Relaxed surfaces of HfZr5N5 (C2/m)

Miller indices refer to the conventional cell with roughly a = 10.2 Å, b = 4.5 Å, c = 6.4 Å, beta = 108.6°. A slab's termination, or an adsorbate's site, needn't be the most stable one. Unless it was free, the lattice is the bulk crystal's, which may come from another functional.

A (110) slab (6 Hf, 30 N and 30 Zr atoms), relaxed in PBEsol:
66
Lattice="5.5765 0 0 1.8297 12.2682 0 0 0 27.3501" pbc="T T F"
N 1.126 0.344 7.7
Zr 1.863 2.159 8.326
Zr 1.006 5.308 8.317
Zr 4.578 11.509 8.278
Zr 5.647 8.405 8.364
N 2.777 4.242 8.826
N 1.858 7.22 8.846
N 6.493 10.293 8.84
N 3.713 1.114 8.862
Hf 7.371 12.248 9.43
Zr 4.595 3.088 9.47
Zr 2.772 9.167 9.48
Hf 3.627 6.119 9.598
N 0.885 1.913 10.205
N 5.544 5.033 10.219
N 4.619 8.064 10.226
N 3.665 11.179 10.208
Zr 2.76 0.807 10.945
Zr 1.755 3.911 10.927
Zr 6.447 6.934 10.924
Zr 5.469 10.044 10.919
N 2.78 5.849 11.616
N 6.476 11.98 11.607
Zr 5.653 1.646 12.309
Zr 4.668 4.759 12.302
Zr 3.787 7.793 12.314
Zr 2.781 10.912 12.29
N 1.87 0.525 13.022
N 0.932 3.635 13.022
N 5.578 6.66 13.022
N 4.632 9.78 13.021
Zr 2.782 2.5 13.675
Hf 1.855 5.567 13.672
Zr 6.485 8.634 13.675
Hf 5.539 11.7 13.678
N 4.632 1.365 14.329
N 3.694 4.474 14.328
N 2.762 7.488 14.329
N 1.816 10.608 14.328
Zr 0.896 0.24 15.048
Zr 5.487 3.353 15.041
Zr 3.606 9.475 15.036
Zr 4.613 6.356 15.06
N 0.918 5.287 15.743
N 4.614 11.418 15.734
Zr 3.809 1.088 16.423
Zr 2.804 4.193 16.405
Zr 1.925 7.223 16.431
Zr 6.524 10.334 16.426
N 4.679 3.086 17.145
N 3.728 6.088 17.143
N 2.775 9.204 17.124
N 1.849 12.234 17.131
Hf 3.767 11.149 17.752
Zr 0.968 1.912 17.88
Hf 5.599 5.02 17.92
Zr 4.622 8.101 17.87
N 2.787 0.758 18.524
N 1.851 3.885 18.488
N 6.477 6.974 18.51
N 5.535 10.048 18.504
Zr 3.701 2.84 19.024
Zr 1.746 8.863 18.986
Zr 6.388 11.959 19.033
Zr 2.815 5.758 19.072
N 4.438 4.655 19.65

A (021) slab (10 Hf, 50 N and 50 Zr atoms), relaxed in PBEsol:
110
Lattice="9.6503 0 0 -4.2278 13.6926 0 0 0 25.657" pbc="T T F"
Zr 7.312 1.291 7.536
N -0.426 1.902 7.874
Zr 3.426 5.429 8.004
N -2.444 8.828 8.045
Zr 1.266 12.305 8.032
N 3.382 13.009 8.175
Zr 1.549 2.655 8.307
N 5.434 6.008 8.293
Zr -0.542 9.504 8.297
N 3.742 3.442 8.577
N 1.699 10.265 8.56
Hf 7.438 6.857 8.701
Hf -4.215 13.673 8.8
N 2.12 0.69 8.916
N -0.002 7.526 8.884
Zr 5.943 4.067 9.007
Zr 3.782 11.034 9.007
N 8.048 4.805 9.245
N 5.962 11.635 9.225
Zr 4.194 1.356 9.267
Zr 2.036 8.198 9.327
Zr 0.515 5.462 9.5
Zr -1.559 12.32 9.53
Zr 8.614 2.752 9.947
N 2.706 6.072 9.929
Zr 6.505 9.627 9.859
N 0.59 12.927 9.989
N 1.107 3.356 10.314
Zr 4.839 6.704 10.334
N -1.026 10.191 10.306
Zr 2.735 13.604 10.351
Hf 3.221 4.017 10.728
N 6.967 7.444 10.664
Hf 1.1 10.871 10.736
N 9.131 0.594 10.756
Zr 1.617 1.308 11.087
N 5.345 4.68 11.06
Zr -0.509 8.127 11.06
N 3.234 11.541 11.064
N 3.752 1.961 11.403
Zr 7.467 5.294 11.44
N 1.637 8.814 11.404
Zr 5.362 12.146 11.475
Zr 3.802 9.439 11.737
Zr 5.906 2.604 11.783
N 8.063 3.222 12.116
Zr 2.246 6.722 12.076
N 5.949 10.054 12.071
Zr 0.137 13.587 12.104
Zr 0.544 3.89 12.45
N 6.469 0.514 12.479
N 4.346 7.361 12.457
Zr -1.574 10.734 12.462
N 2.695 4.605 12.829
Hf 6.457 8.031 12.803
N 0.581 11.451 12.829
Hf 8.583 1.179 12.854
N 1.043 1.849 13.2
Zr 4.846 5.32 13.207
N -1.08 8.696 13.178
Zr 2.735 12.168 13.195
N 6.977 5.988 13.541
Zr 3.143 2.488 13.581
Zr 1.025 9.315 13.553
N 4.862 12.848 13.586
Zr -0.517 6.606 13.874
Zr -2.641 13.463 13.92
Zr 7.573 3.916 14.217
Zr 5.449 10.757 14.182
N 3.752 0.395 14.253
N 1.637 7.249 14.254
Zr 5.898 1.083 14.597
N 0.044 4.53 14.597
Zr 3.772 7.902 14.57
N -2.072 11.361 14.593
Hf 2.169 5.193 14.929
N 5.909 8.616 14.901
Hf 0.061 12.032 14.921
N 8.072 1.766 14.993
Zr 0.55 2.506 15.323
N 4.282 5.854 15.343
Zr -1.574 9.299 15.306
N 2.187 12.711 15.351
N 2.683 3.138 15.728
Zr 6.425 6.458 15.71
N 0.571 9.976 15.668
Zr 4.307 13.275 15.798
Zr 2.721 10.582 16.127
Zr 4.874 3.748 16.157
Zr 3.353 1.012 16.33
N 6.992 4.405 16.412
Zr 1.195 7.854 16.39
N 4.85 11.268 16.432
Zr -0.554 5.143 16.65
Zr -2.62 11.869 16.65
N 3.269 8.52 16.741
N 5.391 1.683 16.773
Hf 5.377 9.23 16.857
Hf 7.602 2.353 16.956
N 1.647 5.768 17.08
N -0.538 12.637 17.097
Zr 3.84 6.555 17.35
N -0.045 3.202 17.364
Zr 1.703 13.398 17.36
N -2.221 9.893 17.482
N 7.833 0.382 17.612
Zr -0.104 10.597 17.625
Zr 1.963 3.781 17.653
N 5.816 7.308 17.783
Zr -1.923 7.919 18.121

A (201) slab (4 Hf, 20 N and 20 Zr atoms), relaxed in PBEsol with the first 17 atoms held:
44
Lattice="4.552 0 0 -2.276 9.3781 0 0 0 27.6863" pbc="T T F"
Zr 0 8.909 11.397
Zr 0 1.669 11.852
N 2.276 1.707 11.905
N 0 3.878 12.448
Hf 2.276 3.878 12.448
N 2.276 6.049 12.991
Zr 0 6.086 13.045
Zr 2.276 8.224 13.499
N 0 8.296 13.589
Zr 2.276 1.127 14.097
N 2.276 3.337 14.606
Zr 0 3.409 14.696
Zr 2.276 5.547 15.15
N 0 5.584 15.204
Hf 0 7.755 15.747
N 2.276 7.755 15.747
N 2.276 0.548 16.29
Zr 0.001 3.027 7.593
N 0 5.04 7.97
Zr 2.277 5.097 8.261
N 2.276 7.262 8.53
Zr 0 7.181 8.664
N 0 9.363 9.125
Hf 2.276 9.286 9.25
N 0 2.167 9.616
Zr 2.276 2.152 9.688
Zr 0 4.357 10.228
N 2.276 4.409 10.318
Zr 2.276 6.626 10.833
N 2.276 8.852 11.31
Zr 0 0.571 16.277
Zr 2.276 2.739 16.756
N 0 2.762 16.852
Zr 0 4.979 17.361
N 0 7.234 17.974
Zr 2.276 7.325 18.101
Zr 2.276 0.114 18.393
N 0.001 0.098 18.477
Hf 0 2.273 18.886
N 2.277 2.186 19.08
Zr 2.276 4.349 19.522
N 0 4.326 19.656
Zr 0 6.368 19.978
N 2.276 6.438 20.118

A (110) slab (3 Hf, 15 N and 15 Zr atoms), relaxed in PBEsol with the first 11 atoms held:
33
Lattice="5.5765 0 0 -1.8734 6.1341 0 0 0 26.6471" pbc="T T F"
N 2.774 5.85 11.617
Zr 0.075 1.652 12.336
Zr -0.914 4.768 12.32
N 1.888 0.528 13
N 0.945 3.646 13.004
Zr 2.782 2.5 13.675
Hf 1.845 5.567 13.675
N 4.619 1.353 14.346
N 3.676 4.471 14.35
Zr 0.901 0.232 15.03
Zr -0.087 3.348 15.014
N 1.144 0.354 7.712
Zr 1.868 2.176 8.327
Zr 0.893 5.363 8.281
N 3.712 1.11 8.878
N 2.786 4.192 8.853
Hf 3.682 6.116 9.442
Zr 4.601 3.067 9.511
N 0.906 1.922 10.218
N -0.038 5.044 10.211
Zr 2.766 0.801 10.949
Zr 1.769 3.922 10.928
N 0.916 5.285 15.735
Zr 3.81 1.095 16.431
Zr 2.824 4.193 16.426
N -0.898 3.078 17.117
N -1.844 6.1 17.114
Hf 0.078 5.022 17.758
Zr 0.94 1.942 17.885
N 2.778 0.782 18.524
N 1.827 3.903 18.503
Zr 3.643 2.748 18.973
Zr 2.72 5.812 19.023

A (021) slab (5 Hf, 25 N and 25 Zr atoms), relaxed in PBEsol with the first 22 atoms held:
55
Lattice="7.1652 0 0 2.8471 9.2208 0 0 0 25.2983" pbc="T T F"
Hf 4.283 4.272 10.697
N 9.289 8.882 10.697
Zr 6.393 1.923 11.04
N 4.275 6.482 11.045
N 6.393 4.17 11.396
Zr 4.3 8.687 11.404
Zr 6.425 6.408 11.763
Zr 1.385 4.128 12.122
N 6.457 8.645 12.129
Zr 3.609 1.672 12.486
N 8.575 6.333 12.48
N 3.56 3.933 12.829
Hf 8.566 8.544 12.829
N 5.711 1.534 13.177
Zr 3.511 6.194 13.171
Zr 5.736 3.738 13.535
N 3.511 8.442 13.528
Zr 0.696 1.459 13.894
N 7.893 3.696 14.261
Zr 5.668 8.4 14.253
N 2.846 1.384 14.612
Zr 7.892 5.944 14.617
Zr 8.061 7.34 7.545
N 5.209 0.137 7.859
Zr 2.938 4.819 8.017
N 2.892 7.05 8.14
Zr 5.076 2.251 8.301
N 4.972 4.581 8.551
Hf 2.868 9.219 8.749
N 7.139 2.226 8.884
Zr 4.931 6.869 8.942
Zr 7.101 4.405 9.248
N 4.97 9.127 9.216
Zr 2.108 2.117 9.522
Zr 7.069 9.019 9.927
N 2.155 4.358 9.984
N 4.276 2.039 10.324
Zr 2.146 6.615 10.335
Hf 2.863 3.613 14.934
N 7.877 8.231 14.985
Zr 4.955 1.267 15.316
N 2.849 5.837 15.355
N 4.975 3.489 15.71
Zr 2.915 8.018 15.765
Zr 5.043 5.75 16.156
Zr 7.186 3.511 16.328
N 5.026 7.986 16.442
Zr 2.137 0.993 16.622
N 7.172 5.654 16.785
Hf 7.183 7.955 16.956
N 2.109 3.226 17.104
N 4.128 0.899 17.361
Zr 2.049 5.585 17.375
Zr 4.145 2.986 17.647
N 9.14 7.605 17.602
